Relaxed structures from a DFT study of VCl4 adsorbed on bare Cu(111)

They can include metastable forms and reference structures, such as a clean host or a free molecule. Learned potentials proposed many of the starting structures, and made any amorphous part.

A slab (4 Cl, 64 Cu and 1 V atoms, net moment 2.9 μB), relaxed in r2SCAN+rVV10 with the first 32 atoms held:
69
Lattice="10.07 0 0 -5.035 8.7209 0 0 0 27" pbc="T T F"
Cu 0 1.454 5
Cu 2.518 1.454 5
Cu 5.035 1.454 5
Cu 7.553 1.454 5
Cu -1.259 3.634 5
Cu 1.259 3.634 5
Cu 3.776 3.634 5
Cu 6.294 3.634 5
Cu -2.518 5.814 5
Cu 0 5.814 5
Cu 2.518 5.814 5
Cu 5.035 5.814 5
Cu -3.776 7.994 5
Cu -1.259 7.994 5
Cu 1.259 7.994 5
Cu 3.776 7.994 5
Cu 1.259 0.727 7.056
Cu 3.776 0.727 7.056
Cu 6.294 0.727 7.056
Cu 8.811 0.727 7.056
Cu 0 2.907 7.056
Cu 2.518 2.907 7.056
Cu 5.035 2.907 7.056
Cu 7.553 2.907 7.056
Cu -1.259 5.087 7.056
Cu 1.259 5.087 7.056
Cu 3.776 5.087 7.056
Cu 6.294 5.087 7.056
Cu -2.518 7.267 7.056
Cu 0 7.267 7.056
Cu 2.518 7.267 7.056
Cu 5.035 7.267 7.056
Cu 2.479 0.036 9.087
Cu 5.024 0.025 9.08
Cu 7.515 0.006 9.126
Cu 10.028 0.022 9.085
Cu 1.234 2.179 9.138
Cu 3.744 2.191 9.102
Cu 6.26 2.199 9.096
Cu 8.795 2.191 9.104
Cu -0.03 4.39 9.114
Cu 2.486 4.372 9.085
Cu 5.007 4.375 9.092
Cu 7.521 4.387 9.11
Cu -1.295 6.525 9.097
Cu 1.214 6.563 9.112
Cu 3.754 6.567 9.103
Cu 6.271 6.551 9.107
Cu -1.295 8.008 10.988
Cu 5.02 1.497 11.139
Cu 7.507 1.489 11.113
Cu -1.296 3.645 11.116
Cu 6.247 3.645 11.108
Cu 1.224 3.663 11.113
Cu 3.736 3.675 11.107
Cu 2.489 5.822 11.104
Cu 4.97 5.813 11.111
Cu -3.825 8.023 11.066
Cu 3.724 8.001 11.142
Cu -0.055 1.494 11.183
Cu 2.508 1.489 11.195
Cu -2.581 5.817 11.224
Cu -0.029 5.806 11.182
Cu 1.233 8.032 11.18
Cl 0.268 0.023 13.223
Cl 0.008 7.256 13.209
V -2.382 7.997 13.277
Cl 3.374 1.58 13.408
Cl -3.05 5.708 13.518

A slab (4 Cl, 64 Cu and 1 V atoms, net moment 2.9 μB), relaxed in r2SCAN+rVV10 with the first 32 atoms held:
69
Lattice="10.07 0 0 -5.035 8.7209 0 0 0 27" pbc="T T F"
Cu 0 1.454 5
Cu 2.518 1.454 5
Cu 5.035 1.454 5
Cu 7.553 1.454 5
Cu -1.259 3.634 5
Cu 1.259 3.634 5
Cu 3.776 3.634 5
Cu 6.294 3.634 5
Cu -2.518 5.814 5
Cu 0 5.814 5
Cu 2.518 5.814 5
Cu 5.035 5.814 5
Cu -3.776 7.994 5
Cu -1.259 7.994 5
Cu 1.259 7.994 5
Cu 3.776 7.994 5
Cu 1.259 0.727 7.056
Cu 3.776 0.727 7.056
Cu 6.294 0.727 7.056
Cu 8.811 0.727 7.056
Cu 0 2.907 7.056
Cu 2.518 2.907 7.056
Cu 5.035 2.907 7.056
Cu 7.553 2.907 7.056
Cu -1.259 5.087 7.056
Cu 1.259 5.087 7.056
Cu 3.776 5.087 7.056
Cu 6.294 5.087 7.056
Cu -2.518 7.267 7.056
Cu 0 7.267 7.056
Cu 2.518 7.267 7.056
Cu 5.035 7.267 7.056
Cu 2.477 0.01 9.111
Cu 10.046 0.034 9.117
Cu -1.269 2.214 9.072
Cu 1.223 2.195 9.101
Cu 3.758 2.187 9.102
Cu 6.241 2.211 9.064
Cu -0.038 4.378 9.105
Cu 2.484 4.378 9.079
Cu 5.018 4.379 9.112
Cu 7.522 4.356 9.143
Cu -1.286 6.562 9.089
Cu 1.224 6.566 9.106
Cu 3.752 6.556 9.091
Cu 6.261 6.57 9.107
Cu 2.481 8.701 9.092
Cu 5.025 0.025 9.15
Cu 7.504 1.471 10.944
Cu 2.484 1.479 11.106
Cu 1.243 3.677 11.101
Cu 3.716 3.666 11.099
Cu -2.55 5.843 11.12
Cu -0.051 5.839 11.106
Cu 2.478 5.808 11.102
Cu 4.997 5.819 11.12
Cu -1.312 8.011 11.123
Cu 3.74 8.008 11.109
Cu -0.031 1.512 11.167
Cu 4.973 1.487 11.192
Cu -1.288 3.679 11.188
Cu 6.253 3.669 11.19
Cu -3.796 8.025 11.187
Cu 1.221 7.993 11.242
Cl 6.034 2.31 13.247
V 7.908 0.668 13.278
Cl -0.575 2.521 13.329
Cl 4.759 7.786 13.281
Cl 1.286 7.617 13.543

A slab (4 Cl, 64 Cu and 1 V atoms, net moment 2.8 μB), relaxed in r2SCAN+rVV10 with the first 32 atoms held:
69
Lattice="10.07 0 0 -5.035 8.7209 0 0 0 27" pbc="T T F"
Cu 0 1.454 5
Cu 2.518 1.454 5
Cu 5.035 1.454 5
Cu 7.553 1.454 5
Cu -1.259 3.634 5
Cu 1.259 3.634 5
Cu 3.776 3.634 5
Cu 6.294 3.634 5
Cu -2.518 5.814 5
Cu 0 5.814 5
Cu 2.518 5.814 5
Cu 5.035 5.814 5
Cu -3.776 7.994 5
Cu -1.259 7.994 5
Cu 1.259 7.994 5
Cu 3.776 7.994 5
Cu 1.259 0.727 7.056
Cu 3.776 0.727 7.056
Cu 6.294 0.727 7.056
Cu 8.811 0.727 7.056
Cu 0 2.907 7.056
Cu 2.518 2.907 7.056
Cu 5.035 2.907 7.056
Cu 7.553 2.907 7.056
Cu -1.259 5.087 7.056
Cu 1.259 5.087 7.056
Cu 3.776 5.087 7.056
Cu 6.294 5.087 7.056
Cu -2.518 7.267 7.056
Cu 0 7.267 7.056
Cu 2.518 7.267 7.056
Cu 5.035 7.267 7.056
Cu 2.502 0.02 9.132
Cu 4.978 0.025 9.075
Cu 7.556 0.04 9.087
Cu 10.029 0.011 9.116
Cu 1.24 2.191 9.104
Cu 3.741 2.201 9.094
Cu 6.269 2.186 9.122
Cu 8.774 2.194 9.111
Cu -0.034 4.385 9.108
Cu 2.49 4.392 9.121
Cu 5.003 4.369 9.095
Cu 7.527 4.374 9.091
Cu 1.228 6.529 9.08
Cu -1.279 6.56 9.104
Cu 3.733 6.567 9.113
Cu 6.268 6.561 9.084
Cu 1.228 8.026 10.941
Cu -0.024 1.48 11.119
Cu 4.986 1.481 11.116
Cu -1.295 3.662 11.106
Cu 1.214 3.652 11.117
Cu 3.743 3.676 11.115
Cu 6.258 3.686 11.108
Cu -2.577 5.823 11.103
Cu 5.018 5.83 11.1
Cu -3.818 8.009 11.111
Cu 2.46 1.477 11.183
Cu 7.521 1.496 11.236
Cu -0.044 5.809 11.18
Cu 2.477 5.819 11.19
Cu -1.3 7.988 11.173
Cu 3.765 8.019 11.188
Cl 2.712 7.149 13.244
V 5.876 0.074 13.277
Cl 3.998 1.683 13.287
Cl -0.752 6.944 13.324
Cl 7.47 1.84 13.544

A slab (4 Cl, 64 Cu and 1 V atoms, net moment 2.2 μB), relaxed in rev-vdW-DF2 with the first 32 atoms held:
69
Lattice="10.204 0 0 -5.102 8.8369 0 0 0 27.3591" pbc="T T F"
Cu 0 1.473 5.066
Cu 2.551 1.473 5.066
Cu 5.102 1.473 5.066
Cu 7.653 1.473 5.066
Cu -1.276 3.682 5.066
Cu 1.276 3.682 5.066
Cu 3.826 3.682 5.066
Cu 6.378 3.682 5.066
Cu -2.551 5.891 5.066
Cu 0 5.891 5.066
Cu 2.551 5.891 5.066
Cu 5.102 5.891 5.066
Cu -3.826 8.1 5.066
Cu -1.276 8.1 5.066
Cu 1.276 8.1 5.066
Cu 3.826 8.1 5.066
Cu 1.276 0.737 7.15
Cu 3.826 0.737 7.15
Cu 6.378 0.737 7.15
Cu 8.928 0.737 7.15
Cu 0 2.946 7.15
Cu 2.551 2.946 7.15
Cu 5.102 2.946 7.15
Cu 7.653 2.946 7.15
Cu -1.276 5.155 7.15
Cu 1.276 5.155 7.15
Cu 3.826 5.155 7.15
Cu 6.378 5.155 7.15
Cu -2.551 7.364 7.15
Cu 0 7.364 7.15
Cu 2.552 7.364 7.15
Cu 5.102 7.364 7.15
Cu 2.531 0.013 9.22
Cu 5.043 0.034 9.167
Cu 7.669 0.04 9.19
Cu 10.17 0.012 9.231
Cu 1.238 2.231 9.199
Cu 3.805 2.221 9.22
Cu 8.881 2.226 9.242
Cu 2.524 4.442 9.231
Cu 5.079 4.428 9.208
Cu 7.629 4.432 9.212
Cu -0.038 4.451 9.242
Cu 1.249 6.594 9.19
Cu 3.795 6.646 9.222
Cu 6.358 6.642 9.208
Cu 6.354 2.196 9.275
Cu -1.276 6.655 9.275
Cu 1.239 8.121 11.018
Cu 2.473 1.518 11.246
Cu 5.104 5.89 11.249
Cu -0.032 1.502 11.265
Cu 5.042 1.505 11.33
Cu -1.318 3.707 11.265
Cu 1.234 3.696 11.265
Cu 3.796 3.703 11.251
Cu 6.346 3.71 11.271
Cu -2.591 5.904 11.272
Cu 2.533 5.892 11.317
Cu -3.859 8.117 11.251
Cu -1.333 8.137 11.33
Cu 3.817 8.116 11.317
Cu 7.616 1.482 11.429
Cu -0.026 5.918 11.429
V 1.261 8.11 13.382
Cl 4.285 0.473 13.47
Cl 3.339 6.91 13.458
Cl 7.519 1.271 13.793
Cl 0.108 6.111 13.794

A slab (4 Cl, 64 Cu and 1 V atoms, net moment 2.3 μB), relaxed in vdW-DF2 with the first 32 atoms held:
69
Lattice="10.6168 0 0 -5.3084 9.1944 0 0 0 28.4661" pbc="T T F"
Cu 0 1.533 5.271
Cu 2.655 1.533 5.271
Cu 5.308 1.533 5.271
Cu 7.963 1.533 5.271
Cu -1.327 3.831 5.271
Cu 1.327 3.831 5.271
Cu 3.981 3.831 5.271
Cu 6.636 3.831 5.271
Cu -2.655 6.13 5.271
Cu 0 6.13 5.271
Cu 2.655 6.13 5.271
Cu 5.308 6.13 5.271
Cu -3.981 8.428 5.271
Cu -1.327 8.428 5.271
Cu 1.327 8.428 5.271
Cu 3.981 8.428 5.271
Cu 1.327 0.766 7.439
Cu 3.981 0.766 7.439
Cu 6.636 0.766 7.439
Cu 9.289 0.766 7.439
Cu 0 3.065 7.439
Cu 2.655 3.065 7.439
Cu 5.308 3.065 7.439
Cu 7.963 3.065 7.439
Cu -1.327 5.363 7.439
Cu 1.327 5.363 7.439
Cu 3.981 5.363 7.439
Cu 6.636 5.363 7.439
Cu -2.655 7.662 7.439
Cu 0 7.662 7.439
Cu 2.655 7.662 7.439
Cu 5.308 7.662 7.439
Cu 5.267 0.024 9.549
Cu 2.644 0.01 9.583
Cu 7.98 0.03 9.576
Cu 10.587 0.007 9.598
Cu 1.292 2.319 9.556
Cu 3.968 2.303 9.582
Cu 6.622 2.277 9.648
Cu 9.244 2.308 9.616
Cu -0.031 4.632 9.616
Cu 2.633 4.619 9.598
Cu 5.295 4.598 9.568
Cu 7.949 4.605 9.575
Cu -3.989 6.907 9.568
Cu -1.315 6.919 9.649
Cu 1.31 6.866 9.575
Cu 3.958 6.91 9.592
Cu 1.301 8.443 11.513
Cu -0.019 1.558 11.72
Cu 2.571 1.581 11.684
Cu -1.357 3.848 11.723
Cu 1.296 3.835 11.72
Cu 3.965 3.842 11.701
Cu 6.623 3.852 11.726
Cu -2.679 6.13 11.726
Cu 5.346 6.108 11.683
Cu -3.999 8.437 11.7
Cu 5.251 1.582 11.762
Cu 2.661 6.095 11.755
Cu 4.014 8.44 11.756
Cu -1.398 8.454 11.765
Cu 7.946 1.549 11.9
Cu -0.022 6.136 11.9
Cl 4.481 0.474 14.047
Cl 3.445 7.211 14.006
V 1.298 8.446 14.018
Cl 7.795 1.267 14.416
Cl 0.154 6.405 14.417

The free adsorbate (4 Cl and 1 V atoms, net moment 1 μB), relaxed in rev-vdW-DF2:
5
pbc="F F F"
V 0 0 0
Cl -1.468 -0.949 -1.235
Cl 1.916 -0.011 -0.953
Cl -0.516 2.048 0.346
Cl 0.067 -1.088 1.842

The free adsorbate (4 Cl and 1 V atoms, net moment 1 μB), relaxed in vdW-DF2:
5
pbc="F F F"
V 0 0 0
Cl -1.494 -0.966 -1.255
Cl 1.949 -0.009 -0.969
Cl -0.523 2.083 0.351
Cl 0.068 -1.108 1.872
